Relaxed point defects in ZnSnN2 (Pna21)

Each is one defect in a periodic cell, named by the atoms that it adds and removes. Nearby atoms may have rearranged, and its site needn't be the most stable one. Unless it was free, the lattice is the bulk crystal's, which may come from another functional.

One N vacancy (N31Sn16Zn16, charge -1), relaxed in r2SCAN:
63
Lattice="-5.8461 -6.7331 5.4737 5.8461 -6.7331 5.4737 -5.8461 6.7331 5.4737" pbc="T T T"
N 0.433 -2.491 2.063
Sn -0.39 -0.639 2.783
N -0.47 -4.224 4.796
N -3.419 -2.532 4.817
N -3.405 0.832 4.78
N -0.536 -0.91 4.909
Sn -2.429 -4.238 5.445
Sn 3.457 -4.209 5.437
Zn -5.376 -2.543 5.445
Sn 0.517 -5.905 5.475
Zn 0.47 -2.548 5.485
Zn -2.465 -0.856 5.487
Sn -5.34 0.849 5.473
Sn -2.422 2.514 5.48
Zn -5.385 4.247 5.483
Sn -5.327 -5.85 5.594
N -2.443 -7.587 7.512
N 3.461 -7.554 7.537
N -2.46 -4.233 7.537
N 3.398 -4.217 7.526
N -5.391 -2.545 7.518
N 0.459 -2.547 7.533
N -2.484 -0.841 7.534
N -2.448 2.522 7.548
N 0.478 -5.898 7.552
N -5.371 0.856 7.551
Sn -3.473 -9.263 8.205
Sn 2.466 -9.224 8.216
Sn -0.491 -7.605 8.21
Zn 2.454 -5.917 8.198
Zn -0.476 -4.212 8.216
Sn -3.441 -2.532 8.218
Sn -6.372 -0.827 8.208
Sn -0.519 -0.829 8.199
Zn -3.409 0.837 8.221
Zn -6.335 2.562 8.219
Zn -3.218 -5.921 8.281
Zn -6.433 -4.085 8.262
N -0.479 -10.907 10.19
N -9.231 0.817 10.21
N -3.425 -9.261 10.281
N -0.49 -7.572 10.284
N -3.385 -5.896 10.267
N -6.319 -4.212 10.253
N -0.472 -4.196 10.261
N -9.253 -2.531 10.285
N -3.398 -2.52 10.287
N -6.323 -0.863 10.28
N -0.464 -0.817 10.251
N -3.391 0.827 10.269
Zn -2.447 -7.597 10.945
Sn -5.354 -5.941 10.907
Zn -5.345 -2.534 10.947
Zn -8.296 -0.835 10.92
Sn -2.407 -4.199 10.97
Zn -2.384 -0.84 10.959
N -2.462 -7.584 12.988
N -5.367 -5.886 12.976
N -2.44 -4.216 13.036
N -5.334 -2.524 12.986
Sn -3.457 -9.262 13.688
Zn -3.437 -5.892 13.667
Zn -6.31 -4.212 13.652

One Zn vacancy (N32Sn16Zn15, charge -1, atomic moments summing to 0.7 μB), loosely relaxed in r2SCAN:
63
Lattice="-5.8461 -6.7331 5.4737 5.8461 -6.7331 5.4737 -5.8461 6.7331 5.4737" pbc="T T T"
N 0.459 -2.531 2.058
Sn -0.534 -0.844 2.749
N -3.378 -5.888 4.793
N 2.457 -5.9 4.795
N -0.447 -4.224 4.795
N -3.237 -2.487 4.775
N -0.456 -0.831 4.818
N -3.384 0.842 4.784
Sn -5.304 -5.876 5.494
Sn 0.517 -5.906 5.478
Sn -2.404 -4.178 5.47
Sn 3.435 -4.197 5.484
Zn 0.468 -2.532 5.471
Zn -2.43 -0.838 5.481
Sn -5.313 0.821 5.488
Sn -2.407 2.528 5.478
Zn -5.347 4.209 5.483
N -2.461 -7.579 7.519
N 3.385 -7.57 7.509
N 0.467 -2.527 7.527
N -2.448 -0.829 7.533
N -2.453 2.526 7.549
N -5.364 -5.898 7.56
N 0.485 -5.895 7.552
N -2.428 -4.212 7.551
N 3.398 -4.217 7.555
N -5.401 -2.561 7.624
N -5.361 0.84 7.556
Sn -3.448 -9.256 8.218
Sn 2.41 -9.263 8.246
Sn -0.514 -7.588 8.216
Zn -3.397 -5.889 8.206
Zn 2.437 -5.903 8.204
Zn -6.324 -4.202 8.209
Zn -0.479 -4.214 8.212
Sn -3.471 -2.526 8.172
Sn -6.345 -0.876 8.191
Sn -0.514 -0.838 8.219
Zn -3.407 0.841 8.222
Zn -6.338 2.512 8.22
N -0.556 -11.095 10.154
N -0.616 -7.43 10.246
N -3.419 -9.252 10.295
N -3.394 -5.874 10.256
N -6.319 -4.205 10.281
N -0.441 -4.193 10.265
N -9.248 -2.518 10.287
N -3.378 -2.516 10.272
N -0.461 -0.853 10.299
N -6.338 -0.84 10.288
Sn -2.391 -4.195 10.941
Zn -5.343 -2.513 10.914
Zn -8.275 -0.832 10.946
Zn -2.429 -0.842 10.939
Zn -2.46 -7.569 10.957
Sn -5.325 -5.881 10.952
N -2.461 -7.569 13.006
N -5.351 -5.892 13.026
N -2.44 -4.216 13.008
N -5.372 -2.532 12.98
Sn -3.438 -9.257 13.685
Zn -3.393 -5.887 13.689
Zn -6.321 -4.198 13.662

One Sn vacancy (N32Sn15Zn16, charge -3, atomic moments summing to 0.7 μB), loosely relaxed in r2SCAN:
63
Lattice="-5.8461 -6.7331 5.4737 5.8461 -6.7331 5.4737 -5.8461 6.7331 5.4737" pbc="T T T"
Sn -0.51 -0.827 2.695
N 2.421 -5.89 4.794
N -0.487 -4.187 4.811
N -3.418 -2.531 4.827
N -0.549 -0.937 4.806
N -3.389 0.829 4.791
Sn -2.495 -4.294 5.437
Sn 3.511 -4.239 5.439
Zn -5.359 4.284 5.442
Sn 0.488 -5.87 5.481
Zn -5.379 -2.603 5.466
Zn 0.453 -2.523 5.499
Zn -2.43 -0.873 5.492
Sn -5.328 0.845 5.482
Sn -2.424 2.53 5.498
N 0.493 -9.247 7.518
N -2.437 -7.601 7.523
N 3.376 -7.564 7.51
N -2.431 -4.208 7.527
N 3.402 -4.221 7.527
N -5.372 -2.501 7.521
N 0.467 -2.507 7.538
N -2.454 -0.827 7.53
N -5.37 4.201 7.505
N 0.474 -5.882 7.561
N -5.383 0.856 7.557
N -2.472 2.508 7.559
Sn -3.444 -9.267 8.24
Sn 2.417 -9.251 8.232
Sn -0.506 -7.59 8.222
Zn -3.363 -5.902 8.195
Zn 2.446 -5.888 8.206
Zn -6.338 -4.179 8.193
Zn -0.489 -4.176 8.207
Sn -3.424 -2.526 8.201
Sn -6.373 -0.833 8.237
Sn -0.477 -0.754 8.237
Zn -3.419 0.827 8.22
Zn -6.34 2.547 8.24
N -5.321 -5.849 8.253
N -0.512 -10.807 10.134
N -9.102 0.764 10.13
N -0.612 -0.987 10.248
N -3.437 -9.271 10.311
N -0.456 -7.577 10.293
N -3.275 -5.91 10.303
N -0.445 -4.198 10.263
N -6.364 -4.119 10.299
N -9.258 -2.537 10.273
N -3.434 -2.546 10.278
N -6.306 -0.851 10.303
Sn -5.331 -5.905 10.638
Zn -8.349 -0.824 10.936
Zn -2.439 -0.827 10.921
Zn -2.422 -7.607 10.952
Sn -2.389 -4.196 10.959
Zn -5.365 -2.521 10.961
N -5.362 -5.881 12.829
N -2.444 -7.596 12.986
N -2.428 -4.184 13.024
Sn -3.441 -9.267 13.673
Zn -3.482 -5.888 13.661
Zn -6.282 -4.266 13.662

One interstitial N atom (N33Sn16Zn16, charge +1), loosely relaxed in r2SCAN:
65
Lattice="-5.8461 -6.7331 5.4737 5.8461 -6.7331 5.4737 -5.8461 6.7331 5.4737" pbc="T T T"
Sn -0.51 -0.882 2.749
N -3.415 -2.53 4.736
N -0.441 -4.231 4.753
N -0.476 -0.886 4.82
N -3.363 0.804 4.776
Sn -2.405 -4.222 5.284
Sn 0.549 -5.919 5.444
Zn -5.36 -2.543 5.436
Zn -2.423 -0.882 5.431
Sn -5.312 -5.915 5.468
Sn 3.458 -4.239 5.487
Zn 0.498 -2.555 5.471
Sn -5.28 0.776 5.511
Sn -2.394 2.499 5.459
Zn -5.309 4.21 5.507
N -2.619 -3.93 7.433
N -2.446 -7.663 7.511
N 3.421 -7.593 7.506
N 0.565 -5.961 7.515
N 0.477 -2.577 7.53
N -5.463 -2.499 7.498
N -2.426 -0.781 7.486
N -2.414 2.489 7.529
N -5.358 4.182 7.537
N -5.343 -5.921 7.552
N 3.425 -4.236 7.557
N -5.346 0.815 7.573
Sn 2.412 -9.289 8.119
Zn -6.351 2.506 8.13
Sn -3.427 -9.342 8.226
Sn -0.511 -7.588 8.21
Zn 2.501 -5.937 8.209
Zn -6.311 -4.228 8.212
Sn -0.506 -0.879 8.225
Sn -6.432 -0.815 8.219
Zn -3.383 0.872 8.212
Zn -3.53 -6.244 8.343
N -2.166 -4.669 8.344
Sn -3.601 -2.248 8.265
Zn -0.086 -4.303 8.353
N -9.229 0.792 10.228
N -3.36 0.813 10.247
N -0.453 -10.964 10.267
N -3.396 -9.3 10.295
N -0.487 -7.588 10.28
N -3.437 -5.991 10.315
N -6.298 -4.227 10.254
N -0.352 -4.223 10.331
N -9.225 -2.544 10.276
N -3.42 -2.497 10.286
N -6.329 -0.857 10.286
N -0.456 -0.878 10.294
Sn -2.386 -4.245 10.761
Zn -8.276 -0.879 10.946
Zn -2.428 -7.632 10.957
Sn -5.37 -5.922 10.983
Zn -5.384 -2.543 10.957
Zn -2.398 -0.849 10.955
N -2.441 -4.235 12.9
N -2.495 -7.574 12.985
N -5.386 -5.916 13.043
N -5.394 -2.547 12.987
Zn -3.43 -5.88 13.608
Sn -3.411 -9.275 13.682
Zn -6.32 -4.226 13.688

One interstitial N atom (N33Sn16Zn16, charge +3), loosely relaxed in r2SCAN:
65
Lattice="-5.8461 -6.7331 5.4737 5.8461 -6.7331 5.4737 -5.8461 6.7331 5.4737" pbc="T T T"
Sn -0.715 -1.202 2.9
N -0.468 -4.207 4.779
N -3.425 -2.537 4.815
N -3.414 0.828 4.779
N -0.494 -0.858 4.879
Zn -5.36 4.212 5.438
Sn 0.521 -5.895 5.483
Sn -2.402 -4.198 5.47
Sn 3.419 -4.22 5.491
Zn 0.522 -2.577 5.485
Zn -5.374 -2.512 5.495
Zn -2.526 -0.834 5.487
Sn -5.351 0.833 5.467
Sn -2.463 2.505 5.497
N -5.44 -6.061 7.306
N -2.431 -7.577 7.534
N 3.339 -7.616 7.52
N -2.412 -4.187 7.546
N 0.472 -2.582 7.498
N -5.405 -2.489 7.534
N -2.53 -0.85 7.502
N -5.359 0.864 7.537
N -5.36 4.187 7.495
N 0.488 -5.91 7.551
N 3.393 -4.218 7.569
N -2.486 2.517 7.558
N -4.951 -5.26 7.966
Sn -0.591 -0.94 8.094
Sn -3.429 -9.251 8.241
Sn 2.326 -9.323 8.226
Sn -0.473 -7.608 8.219
Zn 2.425 -5.904 8.222
Zn -0.425 -4.231 8.224
Sn -3.469 -2.53 8.229
Sn -6.372 -0.779 8.222
Zn -3.428 0.838 8.229
Zn -6.333 2.467 8.219
Zn -2.889 -5.888 8.406
Zn -6.558 -3.826 8.397
N -0.494 -10.896 10.245
N -0.518 -0.89 10.19
N -9.172 0.817 10.234
N -3.401 -9.261 10.3
N -0.488 -7.591 10.284
N -3.368 -5.899 10.327
N -6.343 -4.209 10.321
N -0.466 -4.2 10.257
N -9.257 -2.519 10.296
N -3.419 -2.526 10.294
N -6.329 -0.84 10.289
N -3.384 0.827 10.274
Sn 0.522 -12.632 10.362
Zn -5.36 -2.5 10.939
Zn -2.45 -0.844 10.929
Zn -2.417 -7.619 10.969
Sn -5.326 -5.888 10.978
Sn -2.385 -4.17 10.974
Zn -8.265 -0.873 10.958
N -2.455 -7.592 12.994
N -2.432 -4.207 13.036
N -5.414 -2.567 12.97
N -5.387 -5.923 13.079
Zn -3.341 -5.914 13.602
Zn -6.411 -4.19 13.611
Sn -3.464 -9.249 13.698

One interstitial N atom (N33Sn16Zn16, charge -3), loosely relaxed in r2SCAN:
65
Lattice="-5.8461 -6.7331 5.4737 5.8461 -6.7331 5.4737 -5.8461 6.7331 5.4737" pbc="T T T"
Sn -0.481 -0.876 2.744
N -0.469 -4.069 4.513
N -3.359 -2.597 4.85
N -0.434 -0.85 4.813
N -3.133 0.828 5.004
Sn 0.421 -5.848 5.191
Sn -5.264 0.824 5.185
Zn -5.346 -2.52 5.407
Zn -5.361 4.212 5.446
Sn -5.323 -5.882 5.478
Sn 3.434 -4.225 5.486
Zn 0.461 -2.559 5.459
Zn -2.39 -0.931 5.521
Sn -2.342 2.587 5.55
Sn -2.264 -4.351 5.594
N -0.923 -5.786 6.643
N -5.423 -2.53 7.445
N -5.37 0.857 7.37
N 0.433 -9.158 7.512
N 3.439 -7.598 7.536
N 0.44 -2.556 7.519
N -5.371 4.206 7.467
N -2.573 -7.632 7.58
N -5.406 -5.885 7.551
N 3.448 -4.193 7.555
N -2.62 -4.125 7.646
N -2.462 -0.837 7.567
N -2.426 2.541 7.619
Sn -6.418 -0.817 7.984
Zn -6.389 2.526 8.005
Sn -0.554 -7.37 8.135
Zn -0.46 -4.337 8.142
Zn -3.446 0.851 8.116
Zn -3.434 -5.887 8.201
Zn -6.306 -4.178 8.219
Sn -3.538 -2.458 8.243
Sn -0.529 -0.86 8.226
Sn -3.48 -9.289 8.267
Sn 2.373 -9.238 8.255
Zn 2.694 -5.907 8.378
N 0.803 -5.901 8.577
N -6.322 -0.891 10.026
N -9.267 0.836 10.238
N -3.409 0.836 10.239
N -0.483 -10.956 10.256
N -3.439 -9.293 10.334
N -0.588 -7.653 10.318
N -3.426 -5.886 10.26
N -6.264 -4.151 10.27
N -0.524 -4.128 10.298
N -9.235 -2.512 10.294
N -3.439 -2.461 10.314
N -0.493 -0.826 10.292
Zn -2.48 -7.582 10.918
Sn -2.445 -4.176 10.909
Zn -5.376 -2.435 10.931
Sn -5.351 -5.873 10.958
Zn -8.201 -0.772 10.978
Zn -2.45 -0.827 10.966
N -2.571 -7.563 12.967
N -5.421 -5.874 13.029
N -2.542 -4.198 12.976
Sn -3.462 -9.282 13.698
Zn -3.451 -5.869 13.687
Zn -6.318 -4.132 13.692

One interstitial N atom (N33Sn16Zn16, charge +2, atomic moments summing to 0.7 μB), loosely relaxed in r2SCAN:
65
Lattice="-5.8461 -6.7331 5.4737 5.8461 -6.7331 5.4737 -5.8461 6.7331 5.4737" pbc="T T T"
Sn -0.52 -0.882 2.754
N -3.425 -2.503 4.726
N -0.414 -4.225 4.759
N -0.47 -0.884 4.824
N -3.371 0.805 4.78
Sn -2.403 -4.219 5.077
Zn -5.359 -2.547 5.448
Zn -2.417 -0.874 5.441
Sn -5.324 -5.911 5.48
Sn 0.548 -5.924 5.468
Sn 3.459 -4.234 5.487
Zn 0.508 -2.546 5.483
Sn -5.289 0.774 5.501
Sn -2.397 2.496 5.462
Zn -5.312 4.212 5.502
N -2.594 -3.971 7.295
N -2.459 -7.651 7.528
N 3.414 -7.572 7.5
N 0.541 -5.941 7.543
N 0.496 -2.565 7.539
N -5.427 -2.513 7.512
N -2.421 -0.822 7.5
N -2.422 2.484 7.534
N -5.364 4.187 7.531
N -5.355 -5.921 7.56
N 3.428 -4.229 7.556
N -5.346 0.816 7.565
N -2.107 -4.775 8.029
Sn 2.364 -9.224 8.119
Zn -6.303 2.512 8.139
Sn -3.436 -9.346 8.233
Sn -0.521 -7.59 8.225
Zn 2.501 -5.92 8.214
Zn -6.316 -4.232 8.215
Sn -0.492 -0.874 8.231
Sn -6.421 -0.819 8.22
Zn -3.385 0.865 8.217
Sn -3.591 -2.256 8.314
Zn -3.584 -6.277 8.367
Zn -0.038 -4.262 8.384
N -9.239 0.776 10.238
N -0.45 -10.958 10.27
N -3.396 -9.292 10.299
N -0.488 -7.598 10.29
N -3.413 -5.936 10.31
N -6.307 -4.227 10.251
N -0.411 -4.228 10.33
N -9.231 -2.544 10.286
N -3.397 -2.541 10.318
N -6.326 -0.856 10.288
N -0.455 -0.874 10.297
N -3.365 0.81 10.255
Sn -2.384 -4.245 10.931
Zn -2.428 -7.625 10.953
Sn -5.368 -5.912 10.975
Zn -5.41 -2.554 10.953
Zn -8.272 -0.884 10.958
Zn -2.385 -0.841 10.953
N -2.481 -7.568 12.982
N -5.385 -5.91 13.035
N -2.451 -4.215 13.021
N -5.423 -2.544 12.977
Zn -3.45 -5.914 13.621
Sn -3.391 -9.267 13.691
Zn -6.332 -4.232 13.694

One interstitial Sn atom (N32Sn17Zn16, charge +4), loosely relaxed in r2SCAN:
65
Lattice="-5.8461 -6.7331 5.4737 5.8461 -6.7331 5.4737 -5.8461 6.7331 5.4737" pbc="T T T"
Sn -0.54 -0.821 2.732
Zn -4.006 2.285 3.767
N 2.41 -5.888 4.839
N -0.542 -4.154 4.813
N -3.476 -2.482 4.789
N -0.536 -0.809 4.796
N -3.426 0.911 4.972
Sn 0.43 -5.876 5.342
Sn -2.518 -4.196 5.358
Sn 3.386 -4.154 5.42
Zn 0.417 -2.47 5.398
Zn -2.465 -0.839 5.443
Sn -5.403 -5.874 5.481
Zn -5.42 -2.521 5.464
Zn -5.392 4.295 5.495
Sn -5.392 0.75 5.62
Sn -2.278 2.585 5.686
N 3.413 -7.663 7.434
N -2.507 -7.541 7.502
N -5.446 -5.845 7.546
N 0.413 -5.843 7.494
N -2.565 -4.177 7.477
N 3.255 -4.146 7.547
N -5.484 -2.514 7.505
N 0.393 -2.449 7.499
N -2.539 -0.804 7.497
N -5.412 4.225 7.504
Zn 2.474 -6.052 7.651
N -5.42 0.882 7.652
N -2.456 2.572 7.703
Sn -0.637 -4.147 8.108
Sn -3.503 -9.2 8.248
Sn 2.35 -9.246 8.194
Sn -0.576 -7.599 8.205
Zn -3.52 -5.902 8.188
Zn -6.422 -4.188 8.22
Sn -3.561 -2.455 8.188
Sn -6.415 -0.826 8.237
Sn -0.619 -0.715 8.198
Zn -3.448 0.871 8.237
Zn -6.387 2.591 8.206
N -3.414 -5.855 10.211
N -0.47 -4.228 10.21
N -9.322 -2.641 10.175
N -3.437 -2.51 10.241
N -0.515 -0.831 10.25
N -9.317 0.822 10.233
N -0.515 -10.915 10.28
N -3.471 -9.191 10.32
N -0.52 -7.573 10.267
N -6.316 -4.173 10.252
N -6.415 -0.856 10.3
Zn -2.465 -7.506 10.869
Sn -5.347 -5.876 10.914
Zn -5.372 -2.499 10.928
Zn -2.446 -0.876 10.862
Zn -8.355 -0.814 10.945
Sn -2.483 -4.182 10.957
N -2.455 -7.398 12.913
N -5.406 -5.84 12.987
N -2.47 -4.178 13.012
N -5.417 -2.494 12.964
Sn -3.44 -9.009 13.536
Zn -3.481 -5.807 13.667
Zn -6.316 -4.163 13.731

One interstitial Sn atom (N32Sn17Zn16, charge +2), loosely relaxed in r2SCAN:
65
Lattice="-5.8461 -6.7331 5.4737 5.8461 -6.7331 5.4737 -5.8461 6.7331 5.4737" pbc="T T T"
N 0.457 -2.417 2.178
Sn -0.579 -0.732 2.732
N -3.472 -2.454 4.767
N -0.577 -0.741 4.773
N -3.546 0.958 4.755
Zn 0.491 -2.378 5.248
Sn 0.525 -6.016 5.274
Sn -2.533 -4.192 5.316
N -0.474 -4.19 5.33
Sn -5.388 -5.849 5.444
Zn -5.421 -2.561 5.434
Zn -2.478 -0.821 5.437
Sn 3.397 -4.196 5.451
Sn -2.379 2.556 5.479
Sn -5.367 0.583 5.724
Zn -5.425 4.461 5.672
N 0.535 -6.075 7.337
N 0.522 -2.205 7.265
N -2.57 -4.179 7.431
N -2.488 -7.532 7.498
N 3.362 -7.54 7.477
N -5.393 -5.835 7.506
N 3.36 -4.165 7.524
N -5.411 -2.533 7.475
N -2.492 -0.817 7.473
N -2.475 2.553 7.524
Sn -0.452 -4.146 7.592
N -5.358 0.757 7.778
Zn -6.35 2.558 7.76
Zn 2.414 -5.89 8.121
Sn -3.43 -9.219 8.205
Sn 2.348 -9.198 8.17
Sn -0.545 -7.589 8.169
Zn -3.464 -5.876 8.176
Zn -6.372 -4.19 8.169
Sn -3.49 -2.483 8.189
Sn -0.557 -0.724 8.167
Zn -3.361 0.863 8.208
Sn -6.438 -0.932 8.251
Zn 0.906 -4.119 9.612
N -0.523 -10.924 10.223
N -3.424 -5.875 10.216
N -6.334 -4.181 10.206
N -9.369 -2.571 10.205
N -0.528 -0.805 10.24
N -9.303 0.81 10.206
N -3.362 0.836 10.215
N -3.403 -9.237 10.251
N -0.547 -7.623 10.25
N -3.42 -2.516 10.259
N -6.442 -0.937 10.285
Zn -2.487 -7.548 10.897
Sn -5.356 -5.853 10.935
Zn -5.38 -2.545 10.944
Zn -8.364 -0.824 10.945
Zn -2.463 -0.839 10.921
Sn -2.469 -4.21 10.97
N -0.433 -4.263 11.068
N -2.462 -7.482 12.935
N -5.408 -5.789 12.994
N -5.424 -2.531 12.966
N -2.532 -4.174 13.067
Sn -3.451 -9.148 13.555
Zn -3.476 -5.861 13.644
Zn -6.364 -4.16 13.668

One interstitial Sn atom (N32Sn17Zn16, charge +3, atomic moments summing to 0.8 μB), loosely relaxed in r2SCAN:
65
Lattice="-5.8461 -6.7331 5.4737 5.8461 -6.7331 5.4737 -5.8461 6.7331 5.4737" pbc="T T T"
N 0.451 -2.441 2.144
Sn -0.57 -0.755 2.74
N -3.476 -2.455 4.761
N -0.563 -0.766 4.789
N -3.536 0.967 4.757
Sn 0.527 -6 5.312
Sn -2.556 -4.193 5.315
N -0.495 -4.189 5.345
Zn 0.488 -2.39 5.29
Sn 3.401 -4.195 5.443
Zn -5.424 -2.562 5.443
Zn -2.473 -0.828 5.438
Sn -5.395 -5.854 5.458
Sn -2.359 2.556 5.508
Zn -5.427 4.453 5.642
Sn -5.377 0.594 5.687
N 0.52 -6.025 7.415
N 0.51 -2.282 7.377
N -2.492 -7.542 7.497
N 3.367 -7.542 7.484
N -5.399 -5.846 7.519
N -2.588 -4.18 7.45
N 3.362 -4.167 7.518
N -5.424 -2.517 7.483
N -2.498 -0.814 7.47
N -2.466 2.552 7.55
Sn -0.505 -4.154 7.563
N -5.366 0.796 7.732
Zn -6.355 2.562 7.759
Zn 2.458 -5.896 8.132
Sn -3.444 -9.226 8.214
Sn 2.355 -9.203 8.162
Sn -0.556 -7.608 8.184
Zn -3.477 -5.892 8.181
Zn -6.366 -4.19 8.173
Sn -3.506 -2.468 8.195
Sn -6.425 -0.895 8.249
Sn -0.577 -0.72 8.188
Zn -3.377 0.868 8.208
Zn 1.027 -4.122 9.577
N -0.518 -10.927 10.225
N -3.428 -5.88 10.213
N -6.329 -4.181 10.208
N -9.357 -2.586 10.193
N -0.537 -0.804 10.25
N -9.312 0.808 10.206
N -3.376 0.835 10.224
N -3.421 -9.233 10.269
N -0.552 -7.634 10.255
N -3.429 -2.502 10.259
N -6.432 -0.91 10.292
Zn -2.487 -7.54 10.889
Sn -5.357 -5.856 10.927
N -0.45 -4.263 10.858
Sn -2.49 -4.204 10.944
Zn -5.382 -2.539 10.935
Zn -8.361 -0.816 10.947
Zn -2.463 -0.84 10.926
N -2.453 -7.454 12.929
N -5.404 -5.815 12.988
N -2.511 -4.174 13.039
N -5.418 -2.527 12.958
Sn -3.39 -9.13 13.55
Zn -3.479 -5.848 13.642
Zn -6.348 -4.167 13.673

N in place of one Zn atom (N33Sn16Zn15, charge +1), loosely relaxed in r2SCAN:
64
Lattice="-5.8461 -6.7331 5.4737 5.8461 -6.7331 5.4737 -5.8461 6.7331 5.4737" pbc="T T T"
Sn -0.521 -0.882 2.737
N -0.451 -4.244 4.792
N -3.211 -2.486 4.788
N -0.459 -0.839 4.804
N -3.381 0.855 4.781
Sn -2.403 -4.219 5.441
Sn 3.448 -4.211 5.442
Sn -5.327 0.862 5.448
Sn -5.34 -5.892 5.461
Sn 0.535 -5.904 5.509
Zn 0.475 -2.538 5.462
Zn -2.412 -0.809 5.453
Sn -2.412 2.539 5.491
Zn -5.352 4.204 5.469
N -5.295 -2.404 5.971
N -5.272 -2.305 7.144
N -2.447 -7.581 7.526
N 3.39 -7.577 7.513
N -5.365 -5.904 7.545
N -2.439 -4.251 7.525
N 3.389 -4.203 7.527
N 0.452 -2.53 7.514
N -2.435 -0.806 7.517
N -5.343 0.882 7.535
N -2.445 2.523 7.546
N -5.367 4.193 7.517
N 0.477 -5.908 7.571
Sn -3.434 -9.26 8.219
Sn 2.39 -9.256 8.241
Zn -3.41 -5.922 8.211
Zn 2.424 -5.92 8.204
Zn -0.456 -4.226 8.212
Sn -3.209 -2.532 8.247
Sn -0.477 -0.815 8.221
Zn -3.391 0.862 8.241
Zn -6.333 2.566 8.225
Sn -0.517 -7.603 8.265
Zn -6.53 -4.508 8.296
Sn -6.514 -0.599 8.254
N -0.541 -11.084 10.18
N -3.394 -5.882 10.248
N -6.317 -4.196 10.237
N -3.42 -9.262 10.287
N -0.573 -7.467 10.308
N -0.467 -4.175 10.253
N -9.245 -2.519 10.281
N -3.412 -2.527 10.271
N -6.33 -0.855 10.263
N -0.468 -0.88 10.287
N -9.235 0.821 10.255
N -3.402 0.819 10.269
Zn -2.469 -7.583 10.922
Sn -5.319 -5.896 10.933
Zn -5.364 -2.527 10.935
Sn -2.394 -4.23 10.962
Zn -8.307 -0.852 10.967
Zn -2.417 -0.821 10.954
N -2.518 -7.568 12.978
N -5.365 -5.872 12.995
N -2.44 -4.211 13.026
N -5.379 -2.526 12.975
Sn -3.464 -9.271 13.69
Zn -3.461 -5.851 13.686
Zn -6.329 -4.193 13.687

N in place of one Zn atom (N33Sn16Zn15, charge +3), loosely relaxed in r2SCAN:
64
Lattice="-5.8461 -6.7331 5.4737 5.8461 -6.7331 5.4737 -5.8461 6.7331 5.4737" pbc="T T T"
Sn -0.555 -0.908 2.766
N -0.398 -4.244 4.754
N -3.274 -2.513 4.793
N -0.477 -0.847 4.825
N -3.4 0.84 4.765
Sn -2.351 -4.18 5.404
Zn -2.461 -0.84 5.435
Sn -5.358 0.827 5.401
Sn 0.529 -5.929 5.475
Sn 3.222 -4.178 5.519
Zn 0.445 -2.528 5.467
Sn -2.467 2.52 5.471
Zn -5.38 4.188 5.466
Sn -5.159 -6.109 5.562
N -5.708 -3.154 6.195
N -5.415 -2.657 7.238
N -2.446 -7.571 7.492
N 3.38 -7.582 7.5
N 0.486 -5.9 7.528
N -2.419 -4.269 7.488
N 0.451 -2.516 7.513
N -2.463 -0.812 7.494
N -5.334 0.866 7.495
N -5.376 4.201 7.499
N -5.372 -5.922 7.579
N 3.37 -4.199 7.552
N -2.445 2.527 7.562
Sn -3.444 -9.233 8.184
Zn -3.368 -5.91 8.223
Zn 2.408 -5.946 8.208
Zn -0.455 -4.23 8.196
Sn -3.228 -2.556 8.189
Sn -0.509 -0.807 8.181
Sn -6.514 -0.605 8.195
Zn -3.411 0.843 8.191
Zn -6.331 2.557 8.189
Sn 2.403 -9.265 8.256
Sn -0.521 -7.571 8.259
Zn -6.54 -4.508 8.377
N -3.402 -5.866 10.239
N -0.469 -4.16 10.233
N -3.41 -2.518 10.221
N -6.307 -0.865 10.205
N -9.177 0.828 10.217
N -3.351 0.824 10.234
N -3.424 -9.213 10.264
N -0.574 -7.504 10.278
N -6.344 -4.205 10.299
N -9.264 -2.497 10.304
N -0.503 -0.811 10.259
N -0.242 -10.522 10.752
Zn -2.445 -7.535 10.901
Sn -5.314 -5.909 10.916
Sn -2.399 -4.211 10.941
Zn -5.333 -2.518 10.891
Zn -8.227 -0.875 10.952
Zn -2.444 -0.852 10.958
N -5.356 -2.479 12.948
N -2.534 -7.566 12.955
N -5.378 -5.852 13.009
N -2.437 -4.207 13.003
Zn -6.32 -4.134 13.273
Zn -3.451 -5.832 13.646
Sn -3.476 -9.24 13.723

N in place of one Zn atom (N33Sn16Zn15, charge -1), loosely relaxed in r2SCAN:
64
Lattice="-5.8461 -6.7331 5.4737 5.8461 -6.7331 5.4737 -5.8461 6.7331 5.4737" pbc="T T T"
N 0.474 -2.568 2.102
Sn -0.52 -0.887 2.796
N -3.04 -2.492 4.67
N -3.563 -5.857 4.833
N -0.468 -4.258 4.794
N -3.404 0.805 4.808
N -0.42 -0.874 4.86
N -5.403 -2.597 5.086
Sn 0.499 -5.924 5.475
Sn -2.427 -4.228 5.471
Zn 0.494 -2.593 5.489
Zn -2.404 -0.846 5.497
Sn -5.357 0.83 5.47
Sn -2.458 2.511 5.476
Zn -5.361 4.203 5.517
Sn -5.536 -5.87 5.565
Sn 3.543 -4.403 5.554
N -2.496 -7.616 7.519
N 3.422 -7.559 7.494
N 0.489 -5.862 7.539
N 0.456 -2.527 7.528
N -2.468 -0.86 7.535
N -5.377 0.817 7.545
N -5.368 -5.931 7.635
N -2.447 -4.24 7.55
N 3.376 -4.247 7.625
N -2.443 2.497 7.567
N -5.436 -2.592 7.757
Sn 2.454 -9.256 8.161
Sn -0.542 -7.522 8.182
Zn -3.418 -5.922 8.216
Zn 2.422 -5.934 8.229
Zn -0.494 -4.203 8.223
Sn -3.475 -2.556 8.191
Sn -6.389 -0.874 8.203
Sn -0.537 -0.859 8.235
Zn -3.43 0.803 8.217
Zn -6.355 2.484 8.224
Sn -3.434 -9.298 8.282
Zn -6.352 -4.25 8.293
N -0.019 -10.149 9.907
N -0.689 -7.338 10.188
N -3.413 -5.927 10.27
N -0.446 -4.167 10.276
N -3.402 -2.573 10.28
N -9.278 -2.53 10.293
N -0.492 -0.904 10.299
N -6.429 -0.817 10.297
N -3.426 0.753 10.257
N -3.329 -9.407 10.357
N -6.35 -4.225 10.352
Sn -2.396 -4.254 10.925
Zn -5.371 -2.489 10.863
Zn -2.449 -0.911 10.927
Zn -2.478 -7.63 10.975
Sn -5.327 -5.904 10.965
Zn -8.383 -0.826 10.954
N -5.335 -2.434 12.914
N -2.503 -7.573 13.025
N -2.456 -4.259 12.996
N -5.399 -5.881 13.057
Zn -6.305 -4.127 13.352
Sn -3.455 -9.279 13.69
Zn -3.451 -5.893 13.727
